Relaxed structures: P-3m1 Ag2BaS2(0001) on R-3m Bi2Te2Se(0001)

1 cell of Ag2BaS2(0001) on 1 of Bi2Te2Se(0001), with [1-210] along [1-210]; the film is strained by −1.1% and −1.1% in the plane and +1.1% along its normal. The learned potential PET-MAD placed the film on the substrate, for up to three pairs of terminations. DFT then relaxed up to 6 Å on each side of the interface, with the rest of the substrate held and the rest of the film rigid, and the same atoms of each slab alone.

The interface (8 Ag, 4 Ba, 6 Bi, 8 S, 3 Se and 6 Te atoms), relaxed in r2SCAN+rVV10:
35
Lattice="4.3063 0 0 -2.1532 3.7294 0 0 0 71.68" pbc="T T F"
Te 0.008 0.005 7.06
Bi 2.159 1.248 8.815
Se 0.005 2.49 10.666
Bi 0 0 12.502
Te 2.153 1.243 14.261
Te 0 2.486 17.365
Bi 0 0 19.124
Se 2.153 1.243 20.971
Bi 0 2.486 22.817
Te 0 0 24.576
Te 2.153 1.243 27.68
Bi 0 2.486 29.439
Se 4.299 0.002 31.291
Bi 2.15 1.246 33.129
Te -0.01 2.491 34.889
Ag -0.067 2.467 37.738
S 2.09 3.71 38.389
Ba 2.089 1.224 40.31
S -0.065 2.466 42.175
Ag 2.088 3.708 43.048
Ag -0.065 2.465 44.84
S 2.088 3.708 45.715
Ba 2.088 1.222 47.584
S -0.065 2.465 49.453
Ag 2.088 3.708 50.328
Ag -0.065 2.465 52.121
S 2.088 3.708 52.996
Ba 2.088 1.222 54.865
S -0.065 2.465 56.734
Ag 2.088 3.708 57.609
Ag -0.065 2.465 59.401
S 2.09 3.71 60.293
Ba 2.089 1.224 62.156
S -0.064 2.466 64.103
Ag 2.09 3.709 64.598

The strained slab of P-3m1 Ag2BaS2(0001) alone (8 Ag, 4 Ba and 8 S atoms), relaxed in r2SCAN+rVV10:
20
Lattice="4.3063 0 0 -2.1532 3.7294 0 0 0 40.32" pbc="T T F"
Ag -0.071 2.462 6.786
S 2.082 3.706 7.281
Ba 2.082 1.22 9.228
S -0.071 2.462 11.092
Ag 2.08 3.707 11.983
Ag -0.073 2.464 13.776
S 2.08 3.707 14.651
Ba 2.08 1.221 16.52
S -0.073 2.464 18.389
Ag 2.08 3.707 19.264
Ag -0.073 2.464 21.056
S 2.08 3.707 21.931
Ba 2.08 1.221 23.8
S -0.073 2.464 25.67
Ag 2.08 3.707 26.545
Ag -0.073 2.464 28.337
S 2.082 3.709 29.228
Ba 2.081 1.223 31.092
S -0.072 2.465 33.039
Ag 2.082 3.708 33.534
